Relaxed structures from a DFT study of interstitial Cr at the intrinsic stacking fault on (111) in Ge (Fd-3m)

They can include metastable forms, forms that only their symmetry keeps from distorting, and reference structures, such as a clean host or a free molecule. Many lattices were held, and may come from another functional. Learned potentials proposed many of the starting structures, and made any amorphous part.

A periodic cell with the fault and a point defect at one site (1 Cr and 192 Ge atoms, charge +1, net moment 5 μB), relaxed in r2SCAN:
193
Lattice="12.0491 -6.9566 0 0 13.9131 0 0 0 26.2725" pbc="T T T"
Ge 10.025 -3.469 2.417
Ge 4.02 -0.002 2.426
Ge 8.032 0.002 2.436
Ge 12.047 0 2.436
Ge 2.008 3.484 2.426
Ge 6.039 3.488 2.416
Ge 10.042 3.477 2.436
Ge 4.017 6.956 2.436
Ge 8.032 6.959 2.436
Ge 12.044 6.954 2.426
Ge 2.008 10.417 2.417
Ge 6.023 10.434 2.436
Ge 12.032 -4.627 3.211
Ge 4.033 2.329 3.21
Ge 2.008 12.735 3.211
Ge 8.031 -4.636 3.253
Ge 6.026 -1.16 3.251
Ge 10.04 -1.158 3.253
Ge 8.034 2.32 3.253
Ge 2.008 5.8 3.251
Ge 6.026 5.799 3.252
Ge 10.039 5.797 3.251
Ge 0 9.275 3.253
Ge 4.016 9.275 3.253
Ge 8.029 -4.636 5.712
Ge 12.002 -4.611 5.659
Ge 6.028 -1.162 5.71
Ge 10.037 -1.157 5.712
Ge 4.063 2.346 5.659
Ge 8.036 2.321 5.712
Ge 2.008 5.801 5.71
Ge 6.028 5.799 5.712
Ge 10.037 5.795 5.71
Ge -0.001 9.272 5.712
Ge 4.016 9.271 5.712
Ge 2.008 12.7 5.659
Ge 2.009 1.16 6.259
Ge 4.024 -2.322 6.529
Ge 8.034 -2.32 6.535
Ge 6.031 1.155 6.529
Ge 10.041 1.16 6.534
Ge 0.001 4.645 6.529
Ge 4.016 4.646 6.529
Ge 8.032 4.637 6.535
Ge 12.042 4.635 6.529
Ge 2.008 8.118 6.535
Ge 6.025 8.116 6.534
Ge 10.035 8.112 6.529
Ge 2.007 1.158 8.646
Ge 10.027 -5.786 8.99
Ge 8.027 -2.318 8.992
Ge 12.031 -2.315 8.991
Ge 6.037 1.171 8.99
Ge 10.04 1.159 8.991
Ge 4.033 4.642 8.99
Ge 8.037 4.639 8.991
Ge 2.007 8.11 8.992
Ge 6.024 8.114 8.991
Ge 0.003 11.576 8.99
Ge 4.012 11.576 8.99
Ge 10.034 -3.475 9.822
Ge 4.018 -0.002 9.75
Ge 8.036 -0.002 9.819
Ge 12.048 0.003 9.82
Ge 2.008 3.479 9.75
Ge 6.032 3.482 9.822
Ge 10.038 3.475 9.82
Ge 4.017 6.959 9.819
Ge 8.029 6.955 9.82
Ge 12.048 6.955 9.751
Ge 2.008 10.426 9.822
Ge 6.027 10.431 9.82
Cr 2.008 1.159 11.06
Ge 6.028 -3.481 12.294
Ge 10.036 -3.476 12.296
Ge 8.037 -0.003 12.294
Ge 6.03 3.48 12.296
Ge 10.038 3.476 12.294
Ge 0 6.96 12.294
Ge 4.017 6.96 12.294
Ge 8.029 6.954 12.294
Ge 2.008 10.429 12.296
Ge 4.019 -0.002 12.356
Ge 2.008 3.481 12.356
Ge 12.048 6.955 12.357
Ge 10.028 -5.79 13.127
Ge 8.029 -2.319 13.127
Ge 12.035 -2.314 13.127
Ge 6.036 1.166 13.127
Ge 10.04 1.159 13.127
Ge 4.029 4.643 13.127
Ge 8.035 4.638 13.127
Ge 2.007 8.112 13.127
Ge 6.024 8.114 13.127
Ge 0 11.579 13.127
Ge 4.014 11.579 13.127
Ge 2.008 1.158 13.473
Ge 10.035 -5.793 15.608
Ge 8.031 -2.319 15.602
Ge 12.042 -2.317 15.608
Ge 6.029 1.164 15.607
Ge 10.04 1.159 15.603
Ge 4.023 4.639 15.607
Ge 8.033 4.638 15.603
Ge 2.007 8.114 15.602
Ge 6.024 8.115 15.603
Ge 0.001 11.586 15.608
Ge 4.014 11.587 15.608
Ge 2.008 1.159 15.877
Ge 6.027 -3.48 16.428
Ge 10.037 -3.476 16.433
Ge 8.035 -0.002 16.428
Ge 6.028 3.48 16.433
Ge 10.038 3.477 16.428
Ge 0 6.959 16.428
Ge 4.016 6.959 16.428
Ge 8.03 6.955 16.428
Ge 2.008 10.43 16.433
Ge 4.062 -0.027 16.482
Ge 2.008 3.531 16.481
Ge 12.003 6.93 16.481
Ge 10.037 -3.477 18.889
Ge 4.032 -0.01 18.928
Ge 8.032 -0.001 18.885
Ge 12.047 0.001 18.885
Ge 2.007 3.498 18.928
Ge 6.025 3.479 18.889
Ge 10.039 3.477 18.886
Ge 12.031 6.946 18.928
Ge 4.015 6.957 18.885
Ge 8.03 6.956 18.886
Ge 2.007 10.432 18.889
Ge 6.024 10.433 18.886
Ge 12.044 -4.635 19.712
Ge 6.039 -1.169 19.721
Ge 10.041 -1.158 19.702
Ge 4.02 2.321 19.712
Ge 8.033 2.317 19.702
Ge 12.047 2.319 19.702
Ge 2.007 5.815 19.721
Ge 6.023 5.799 19.702
Ge 10.024 5.788 19.721
Ge 4.017 9.275 19.702
Ge 8.031 9.274 19.702
Ge 2.007 12.748 19.712
Ge 8.031 -4.638 22.161
Ge 12.046 -4.636 22.168
Ge 6.029 -1.162 22.172
Ge 10.039 -1.158 22.16
Ge 4.017 2.32 22.168
Ge 8.033 2.319 22.161
Ge 12.047 2.318 22.161
Ge 2.007 5.804 22.172
Ge 6.024 5.798 22.16
Ge 10.034 5.794 22.172
Ge 4.016 9.275 22.16
Ge 2.007 12.751 22.168
Ge 4.018 -2.32 22.978
Ge 8.035 -2.32 22.979
Ge 12.048 -2.315 22.978
Ge 2.008 1.16 22.977
Ge 6.027 1.159 22.978
Ge 10.04 1.16 22.977
Ge 4.017 4.641 22.978
Ge 8.029 4.637 22.979
Ge 12.046 4.636 22.978
Ge 2.008 8.12 22.979
Ge 6.024 8.117 22.977
Ge 10.037 8.116 22.978
Ge 10.037 -5.796 25.433
Ge 8.029 -2.316 25.432
Ge 12.046 -2.316 25.433
Ge 2.007 1.16 25.434
Ge 6.027 1.161 25.433
Ge 10.04 1.16 25.435
Ge 4.018 4.641 25.433
Ge 8.035 4.64 25.432
Ge 12.047 4.635 25.433
Ge 2.007 8.113 25.432
Ge 6.024 8.116 25.435
Ge 4.016 11.592 25.433
Ge 10.035 -3.474 26.239
Ge 4.018 0 26.243
Ge 2.008 3.482 26.243
Ge 6.03 3.483 26.239
Ge 12.047 6.956 26.243
Ge 2.008 10.429 26.239
Ge 6.025 -3.478 26.251
Ge 8.033 0.001 26.251
Ge 10.041 3.479 26.251
Ge -0.001 6.958 26.251
Ge 4.017 6.958 26.251
Ge 8.032 6.958 26.251

A periodic cell with the fault and a point defect at one site (1 Cr and 192 Ge atoms, charge +1, net moment 5 μB), relaxed in r2SCAN:
193
Lattice="12.0491 -6.9566 0 0 13.9131 0 0 0 26.2725" pbc="T T T"
Ge -0.001 13.911 0.116
Ge 6.024 -3.479 2.449
Ge 8.032 -0.001 2.449
Ge 6.024 3.477 2.449
Ge 0 6.956 2.449
Ge 4.016 6.956 2.449
Ge 10.035 -3.475 2.451
Ge 4.022 0.001 2.451
Ge 2.013 3.482 2.452
Ge 10.039 3.471 2.452
Ge 8.026 6.958 2.452
Ge 2.009 10.428 2.452
Ge 12.048 -6.957 2.555
Ge 8.031 -4.637 3.269
Ge 2.03 -1.172 3.283
Ge 6.028 -1.161 3.27
Ge 10.041 -1.156 3.269
Ge 0 2.345 3.284
Ge 4.018 2.319 3.269
Ge 8.03 2.316 3.269
Ge 2.009 5.8 3.269
Ge 6.021 5.795 3.27
Ge 10.018 5.783 3.284
Ge 0 9.273 3.269
Ge 4.019 9.273 3.27
Ge 8.031 -4.637 5.728
Ge 2.012 -1.162 5.741
Ge 6.025 -1.16 5.728
Ge 10.04 -1.158 5.728
Ge -0.001 2.325 5.741
Ge 4.016 2.319 5.728
Ge 8.031 2.318 5.728
Ge 2.008 5.798 5.728
Ge 6.023 5.797 5.728
Ge 10.035 5.794 5.741
Ge -0.001 9.274 5.728
Ge 4.017 9.275 5.728
Ge 10.039 -5.796 6.545
Ge 4.021 -2.321 6.549
Ge 8.033 -2.318 6.544
Ge 2.01 1.161 6.545
Ge 6.024 1.159 6.543
Ge 10.04 1.16 6.543
Ge 0 4.644 6.548
Ge 4.015 4.639 6.543
Ge 8.027 4.635 6.549
Ge 2.009 8.117 6.544
Ge 6.025 8.116 6.544
Ge 0 11.593 6.545
Ge 10.039 -5.796 9.001
Ge 4.017 -2.319 9.003
Ge 8.031 -2.318 8.999
Ge 12.048 -2.316 9.003
Ge 2.007 1.16 9.001
Ge 6.023 1.16 8.999
Ge 10.039 1.16 8.999
Ge 4.015 4.638 8.999
Ge 8.029 4.637 9.003
Ge 12.048 4.638 9.001
Ge 2.007 8.117 8.999
Ge 6.023 8.116 8.999
Ge 6.025 -3.478 9.82
Ge 10.04 -3.476 9.818
Ge -0.001 0.001 9.818
Ge 4.016 0.001 9.819
Ge 8.032 0.001 9.817
Ge 2.008 3.48 9.818
Ge 6.022 3.478 9.82
Ge 10.04 3.479 9.818
Ge -0.001 6.96 9.82
Ge 4.015 6.958 9.817
Ge 8.031 6.958 9.818
Ge 2.008 10.436 9.819
Ge 6.025 -3.477 12.294
Ge 10.04 -3.476 12.292
Ge 0 0.002 12.293
Ge 4.017 0.002 12.293
Ge 8.033 0.002 12.292
Ge 2.009 3.48 12.292
Ge 6.024 3.48 12.294
Ge 10.041 3.48 12.293
Ge 0 6.959 12.293
Ge 4.016 6.959 12.292
Ge 8.033 6.959 12.292
Ge 2.008 10.436 12.293
Ge 10.039 -5.795 13.115
Ge 4.015 -2.317 13.113
Ge 8.032 -2.317 13.115
Ge 2.007 1.161 13.115
Ge 6.024 1.16 13.115
Ge 10.039 1.16 13.115
Ge -0.001 4.638 13.113
Ge 4.016 4.64 13.115
Ge 8.032 4.639 13.113
Ge 2.008 8.117 13.115
Ge 6.023 8.117 13.115
Ge -0.001 11.595 13.115
Ge 10.04 -5.795 15.589
Ge 4.015 -2.317 15.587
Ge 8.032 -2.317 15.589
Ge 2.009 1.162 15.589
Ge 6.026 1.161 15.59
Ge 10.04 1.16 15.589
Ge 0 4.637 15.586
Ge 4.017 4.64 15.589
Ge 8.034 4.64 15.586
Ge 2.009 8.116 15.59
Ge 6.023 8.117 15.589
Ge 0 11.594 15.589
Ge 6.023 -3.475 16.404
Ge 10.041 -3.476 16.407
Ge 0.001 0.002 16.405
Ge 4.018 0.002 16.407
Ge 8.034 0.002 16.41
Ge 2.009 3.481 16.407
Ge 6.028 3.481 16.405
Ge 10.041 3.479 16.407
Ge 0.001 6.955 16.405
Ge 4.017 6.958 16.411
Ge 8.033 6.958 16.407
Ge 2.009 10.436 16.407
Ge 6.017 -3.474 18.859
Ge 10.041 -3.474 18.863
Ge -0.001 0 18.86
Ge 4.019 -0.003 18.863
Ge 8.033 0 18.866
Ge 2.007 3.482 18.863
Ge 6.031 3.482 18.86
Ge 10.037 3.476 18.863
Ge 0 6.948 18.86
Ge 4.016 6.956 18.867
Ge 8.029 6.955 18.863
Ge 2.012 10.433 18.863
Ge 8.028 -4.635 19.662
Ge 2.006 -1.158 19.673
Ge 6.026 -1.158 19.686
Ge 10.04 -1.158 19.686
Ge 0 2.317 19.673
Ge 4.02 2.321 19.663
Ge 8.033 2.317 19.686
Ge 2.01 5.798 19.686
Ge 6.024 5.798 19.686
Ge 10.042 5.798 19.673
Ge 0 9.271 19.663
Ge 4.017 9.274 19.686
Ge 12.047 -4.613 22.132
Ge 6.02 -1.156 22.144
Ge 10.039 -1.166 22.145
Ge 8.037 2.318 22.144
Ge 4.09 2.361 22.119
Ge 2.01 5.791 22.145
Ge 6.028 5.799 22.145
Ge 10.017 5.784 22.131
Ge -0.001 9.186 22.118
Ge 4.01 9.276 22.144
Ge 7.953 9.32 22.117
Ge 2.029 12.739 22.132
Ge 2.099 1.21 22.938
Ge 9.945 8.169 22.937
Ge 0 11.487 22.938
Ge 4.027 -2.326 22.983
Ge 8.028 -2.298 22.982
Ge 10.025 1.144 22.982
Ge 6.044 1.152 22.982
Ge 0.001 4.649 22.983
Ge 8.022 4.63 22.983
Ge 4.021 4.657 22.983
Ge 2.023 8.101 22.982
Ge 6.003 8.108 22.982
Cr 12.043 6.958 23.823
Ge 8.029 -2.317 25.44
Ge 6.027 1.159 25.44
Ge 10.04 1.154 25.44
Ge -0.001 4.644 25.439
Ge 4.019 4.638 25.44
Ge 8.025 4.632 25.439
Ge 2.008 8.111 25.44
Ge 6.02 8.116 25.44
Ge 4.023 11.589 25.439
Ge 2.031 1.171 25.46
Ge 10.015 8.129 25.46
Ge -0.001 11.564 25.46
Ge 6.028 -3.482 26.263
Ge 10.043 -3.462 26.265
Ge 4.029 -0.012 26.265
Ge 8.033 -0.001 26.263
Ge 2.006 3.494 26.265
Ge 6.021 3.475 26.263
Ge 10.025 3.47 26.265
Ge 8.019 6.944 26.265
Ge 0 6.959 26.263
Ge 4.016 6.955 26.263
Ge 2.024 10.427 26.265

A periodic cell with the fault and a point defect at one site (1 Cr and 192 Ge atoms, charge +1, net moment 5 μB), relaxed in r2SCAN:
193
Lattice="12.0491 -6.9566 0 0 13.9131 0 0 0 26.2725" pbc="T T T"
Ge 10.038 -3.48 2.439
Ge 4.014 -0.002 2.44
Ge 8.03 -0.002 2.439
Ge 12.046 -0.002 2.438
Ge 2.006 3.477 2.44
Ge 6.022 3.477 2.439
Ge 10.038 3.477 2.439
Ge 4.014 6.955 2.439
Ge 8.03 6.955 2.439
Ge 12.047 6.955 2.439
Ge 2.006 10.433 2.439
Ge 6.022 10.433 2.438
Ge 12.047 -4.639 3.254
Ge 6.023 -1.161 3.254
Ge 10.039 -1.161 3.254
Ge 4.014 2.318 3.255
Ge 8.031 2.318 3.254
Ge 12.047 2.318 3.253
Ge 2.006 5.796 3.254
Ge 6.023 5.796 3.254
Ge 10.039 5.796 3.254
Ge 4.014 9.274 3.254
Ge 8.031 9.274 3.253
Ge 2.006 12.752 3.254
Ge 12.045 -4.638 5.712
Ge 6.022 -1.162 5.713
Ge 10.038 -1.16 5.712
Ge 4.014 2.318 5.714
Ge 8.032 2.319 5.712
Ge 12.047 2.318 5.711
Ge 2.005 5.797 5.713
Ge 6.023 5.797 5.712
Ge 10.039 5.797 5.712
Ge 4.014 9.274 5.712
Ge 8.03 9.275 5.711
Ge 2.006 12.752 5.712
Ge 8.031 -2.32 6.527
Ge 12.047 -2.319 6.527
Ge 2.005 1.158 6.525
Ge 6.024 1.158 6.525
Ge 10.04 1.159 6.527
Ge 4.015 4.639 6.525
Ge 8.032 4.638 6.527
Ge 12.047 4.636 6.527
Ge 2.006 8.116 6.527
Ge 6.024 8.116 6.527
Ge 10.038 8.116 6.527
Ge 4.015 11.593 6.527
Ge 8.032 -2.323 8.984
Ge 12.044 -2.317 8.984
Ge 2.005 1.159 8.982
Ge 6.024 1.159 8.982
Ge 10.043 1.161 8.983
Ge 4.015 4.64 8.981
Ge 8.035 4.64 8.984
Ge 12.047 4.634 8.984
Ge 2.003 8.119 8.984
Ge 6.026 8.119 8.984
Ge 10.035 8.117 8.984
Ge 4.014 11.591 8.984
Ge 6.024 -3.477 9.808
Ge 10.04 -3.478 9.808
Ge 4.016 0.001 9.793
Ge 8.035 -0.001 9.795
Ge 2.008 3.479 9.793
Ge 6.024 3.479 9.793
Ge 10.04 3.478 9.808
Ge 0 6.957 9.808
Ge 4.015 6.961 9.795
Ge 8.031 6.957 9.808
Ge 12.045 6.955 9.795
Ge 2.007 10.436 9.808
Ge 6.026 -3.475 12.283
Ge 10.044 -3.478 12.283
Ge 4.019 -0.018 12.272
Ge 8.08 -0.025 12.27
Ge 1.993 3.491 12.272
Ge 6.044 3.49 12.272
Ge 10.041 3.479 12.283
Ge 12.005 6.932 12.27
Ge 0.003 6.958 12.283
Ge 4.018 7.012 12.27
Ge 8.033 6.958 12.283
Ge 2.009 10.438 12.283
Ge 10.029 -5.79 13.121
Ge 8.034 -2.331 13.121
Ge 12.04 -2.312 13.122
Ge 1.961 1.133 13.085
Ge 6.073 1.133 13.085
Ge 10.053 1.167 13.121
Ge 8.043 4.645 13.122
Ge 4.017 4.694 13.085
Ge 1.997 8.125 13.121
Ge 6.036 8.125 13.121
Ge -0.001 11.582 13.121
Ge 4.017 11.585 13.122
Cr 4.016 2.318 14.354
Ge 10.03 -5.79 15.595
Ge 8.036 -2.331 15.595
Ge 12.042 -2.313 15.594
Ge 1.962 1.133 15.633
Ge 6.075 1.134 15.633
Ge 10.055 1.166 15.595
Ge 8.044 4.645 15.594
Ge 4.019 4.695 15.632
Ge 1.999 8.126 15.595
Ge 6.037 8.126 15.595
Ge 0 11.582 15.595
Ge 4.017 11.586 15.594
Ge 6.027 -3.473 16.43
Ge 10.045 -3.478 16.43
Ge 4.02 -0.017 16.439
Ge 8.082 -0.025 16.443
Ge 1.995 3.49 16.439
Ge 6.044 3.49 16.439
Ge 10.041 3.479 16.43
Ge 12.005 6.932 16.443
Ge 0.005 6.957 16.43
Ge 4.019 7.013 16.443
Ge 8.033 6.958 16.43
Ge 2.01 10.439 16.43
Ge 6.025 -3.479 18.886
Ge 10.039 -3.478 18.886
Ge 4.016 0.001 18.9
Ge 8.035 -0.001 18.899
Ge 2.009 3.478 18.899
Ge 6.024 3.478 18.899
Ge 10.042 3.478 18.886
Ge -0.001 6.958 18.886
Ge 4.016 6.96 18.899
Ge 8.033 6.958 18.886
Ge 12.046 6.955 18.899
Ge 2.007 10.434 18.886
Ge 8.033 -4.637 19.704
Ge 12.046 -4.636 19.706
Ge 6.026 -1.162 19.706
Ge 10.045 -1.162 19.707
Ge 4.017 2.319 19.711
Ge 8.036 2.32 19.707
Ge 2.006 5.8 19.706
Ge 6.027 5.8 19.707
Ge 10.037 5.795 19.707
Ge 0 9.276 19.704
Ge 4.016 9.281 19.707
Ge 2.007 12.751 19.707
Ge 12.047 -4.639 22.165
Ge 6.024 -1.161 22.165
Ge 10.041 -1.161 22.166
Ge 4.015 2.318 22.169
Ge 8.032 2.318 22.166
Ge 12.048 2.318 22.163
Ge 2.007 5.797 22.165
Ge 6.023 5.797 22.165
Ge 10.038 5.795 22.166
Ge 4.015 9.276 22.166
Ge 8.031 9.274 22.163
Ge 2.006 12.752 22.165
Ge 4.015 -2.319 22.981
Ge 8.033 -2.32 22.98
Ge 2.006 1.158 22.981
Ge 6.025 1.158 22.981
Ge 10.041 1.158 22.98
Ge 0 4.636 22.981
Ge 4.015 4.638 22.981
Ge 8.031 4.636 22.981
Ge 12.047 4.636 22.98
Ge 2.007 8.116 22.98
Ge 6.024 8.116 22.98
Ge 10.039 8.115 22.98
Ge 8.031 -2.321 25.438
Ge 12.047 -2.321 25.439
Ge 2.006 1.157 25.439
Ge 6.023 1.157 25.439
Ge 10.039 1.158 25.438
Ge 4.014 4.636 25.439
Ge 8.03 4.636 25.439
Ge 12.047 4.635 25.438
Ge 2.006 8.114 25.438
Ge 6.022 8.114 25.438
Ge 10.038 8.114 25.438
Ge 4.014 11.593 25.439
Ge 10.039 -3.48 26.253
Ge 4.015 -0.001 26.254
Ge 8.031 -0.002 26.253
Ge 12.047 -0.002 26.253
Ge 2.007 3.477 26.254
Ge 6.022 3.476 26.254
Ge 10.039 3.477 26.253
Ge 4.014 6.955 26.253
Ge 8.031 6.955 26.253
Ge 12.047 6.955 26.253
Ge 2.006 10.433 26.253
Ge 6.023 10.433 26.253

A periodic cell with the fault and a point defect at one site (1 Cr and 192 Ge atoms, charge +1, net moment 5 μB), relaxed in r2SCAN:
193
Lattice="12.0491 -6.9566 0 0 13.9131 0 0 0 26.2725" pbc="T T T"
Ge 6.029 -3.481 2.434
Ge 10.045 -3.481 2.434
Ge 4.02 -0.003 2.433
Ge 8.037 -0.003 2.434
Ge 2.015 3.476 2.434
Ge 6.031 3.475 2.434
Ge 10.045 3.474 2.434
Ge 0.005 6.952 2.433
Ge 4.022 6.954 2.434
Ge 8.038 6.954 2.433
Ge 2.013 10.43 2.434
Ge 0.005 13.909 2.434
Ge 8.037 -4.64 3.249
Ge 2.014 -1.163 3.249
Ge 6.029 -1.162 3.248
Ge 10.046 -1.162 3.249
Ge 0.006 2.316 3.245
Ge 4.023 2.316 3.249
Ge 2.015 5.795 3.249
Ge 6.031 5.795 3.248
Ge 10.046 5.793 3.249
Ge 0.005 9.271 3.248
Ge 8.038 2.316 3.251
Ge 4.022 9.273 3.251
Ge 6.024 -1.16 5.706
Ge 10.044 -1.159 5.708
Ge 0.005 2.316 5.703
Ge 4.025 2.315 5.708
Ge 8.038 2.316 5.71
Ge 2.014 5.798 5.708
Ge 6.034 5.797 5.707
Ge 10.043 5.791 5.708
Ge 0.005 9.266 5.706
Ge 4.021 9.272 5.71
Ge 8.034 9.271 5.707
Ge 2.015 12.747 5.708
Ge 10.047 -5.799 6.514
Ge 4.022 -2.323 6.529
Ge 8.035 -2.32 6.514
Ge 2.013 1.157 6.513
Ge 6.032 1.156 6.529
Ge 10.045 1.158 6.529
Ge 0.005 4.634 6.514
Ge 4.024 4.636 6.514
Ge 8.038 4.633 6.529
Ge 2.015 8.114 6.529
Ge 6.029 8.113 6.529
Ge 0.005 11.588 6.515
Ge 7.985 -2.294 8.97
Ge 2.029 1.145 8.973
Ge 6.026 1.157 8.985
Ge 10.044 1.153 8.985
Ge 8.038 4.635 8.985
Ge 0.002 4.655 8.973
Ge 4.069 4.662 8.97
Ge 2.012 8.11 8.985
Ge 6.03 8.113 8.985
Ge 10.027 8.104 8.974
Ge 0.003 11.533 8.97
Ge 4.017 11.592 8.985
Ge 9.993 -3.451 9.778
Ge 4.03 -0.008 9.821
Ge 8.035 0.01 9.82
Ge 2.062 3.504 9.777
Ge 6.041 3.47 9.82
Ge 10.033 3.466 9.82
Ge 8.028 6.949 9.821
Ge 0.004 6.964 9.821
Ge 4.022 6.967 9.82
Ge 2.023 10.423 9.82
Ge 6.014 10.426 9.82
Ge 0.004 13.851 9.777
Cr 0.003 2.317 11.029
Ge 10 -3.455 12.326
Ge 4.03 -0.008 12.293
Ge 8.036 0.009 12.294
Ge 2.055 3.501 12.325
Ge 6.04 3.469 12.294
Ge 10.034 3.468 12.294
Ge 8.028 6.948 12.293
Ge 0.005 6.965 12.293
Ge 4.021 6.965 12.294
Ge 2.023 10.425 12.294
Ge 6.016 10.426 12.294
Ge 0.005 13.858 12.324
Ge 7.992 -2.298 13.144
Ge 2.027 1.146 13.139
Ge 6.027 1.157 13.132
Ge 10.044 1.154 13.132
Ge 8.037 4.635 13.132
Ge 0.002 4.653 13.141
Ge 4.062 4.658 13.143
Ge 2.012 8.111 13.132
Ge 6.029 8.112 13.132
Ge 10.029 8.103 13.14
Ge 0.003 11.541 13.144
Ge 4.018 11.592 13.132
Ge 10.045 -5.801 15.62
Ge 8.034 -2.321 15.619
Ge 2.012 1.156 15.62
Ge 6.029 1.156 15.607
Ge 10.045 1.155 15.607
Ge 0.004 4.634 15.621
Ge 4.023 4.635 15.619
Ge 8.038 4.634 15.607
Ge 2.013 8.112 15.607
Ge 6.029 8.113 15.607
Ge 0.004 11.588 15.619
Ge 4.02 11.591 15.607
Ge 10.045 -3.481 16.433
Ge 4.024 -0.005 16.431
Ge 8.037 0 16.431
Ge 2.014 3.476 16.433
Ge 6.033 3.473 16.431
Ge 10.043 3.473 16.431
Ge 0.005 6.957 16.431
Ge 4.022 6.957 16.43
Ge 8.035 6.952 16.43
Ge 2.016 10.429 16.431
Ge 6.026 10.43 16.431
Ge 0.005 13.909 16.433
Ge 10.043 -3.481 18.889
Ge 4.021 -0.004 18.887
Ge 8.036 -0.003 18.887
Ge 2.013 3.475 18.889
Ge 6.029 3.474 18.887
Ge 10.044 3.474 18.887
Ge 0.004 6.954 18.887
Ge 4.02 6.953 18.887
Ge 8.036 6.952 18.887
Ge 2.012 10.43 18.887
Ge 6.027 10.43 18.887
Ge 0.004 13.908 18.889
Ge 2.014 -1.164 19.702
Ge 6.029 -1.164 19.702
Ge 10.045 -1.162 19.702
Ge 0.004 2.315 19.701
Ge 4.022 2.315 19.702
Ge 8.037 2.315 19.703
Ge 2.013 5.795 19.702
Ge 6.028 5.793 19.702
Ge 10.044 5.793 19.702
Ge 0.004 9.273 19.702
Ge 4.02 9.272 19.703
Ge 8.036 9.271 19.702
Ge 8.037 -4.642 22.16
Ge 2.013 -1.163 22.16
Ge 6.029 -1.163 22.16
Ge 10.045 -1.163 22.16
Ge 0.004 2.315 22.159
Ge 4.021 2.315 22.161
Ge 8.037 2.315 22.161
Ge 2.013 5.794 22.16
Ge 6.029 5.793 22.16
Ge 10.045 5.793 22.16
Ge 0.004 9.272 22.161
Ge 4.021 9.272 22.161
Ge 10.046 -5.8 22.975
Ge 4.021 -2.322 22.976
Ge 8.038 -2.322 22.975
Ge 2.013 1.156 22.975
Ge 6.03 1.156 22.976
Ge 10.046 1.156 22.976
Ge 0.005 4.634 22.975
Ge 4.021 4.635 22.976
Ge 8.038 4.634 22.975
Ge 2.013 8.113 22.976
Ge 6.03 8.112 22.975
Ge 0.005 11.591 22.976
Ge 10.046 -5.801 25.433
Ge 4.021 -2.322 25.433
Ge 8.038 -2.322 25.433
Ge 2.013 1.156 25.433
Ge 6.029 1.156 25.433
Ge 10.046 1.156 25.433
Ge 0.005 4.634 25.433
Ge 4.022 4.635 25.434
Ge 8.038 4.634 25.433
Ge 2.013 8.112 25.433
Ge 6.03 8.113 25.433
Ge 0.005 11.59 25.434
Ge 6.03 -3.481 26.248
Ge 10.046 -3.481 26.248
Ge 0.006 -0.004 26.248
Ge 4.022 -0.003 26.248
Ge 8.038 -0.003 26.248
Ge 2.014 3.476 26.248
Ge 6.031 3.475 26.248
Ge 10.046 3.475 26.249
Ge 0.006 6.953 26.248
Ge 4.022 6.954 26.248
Ge 8.039 6.954 26.248
Ge 2.014 10.431 26.249
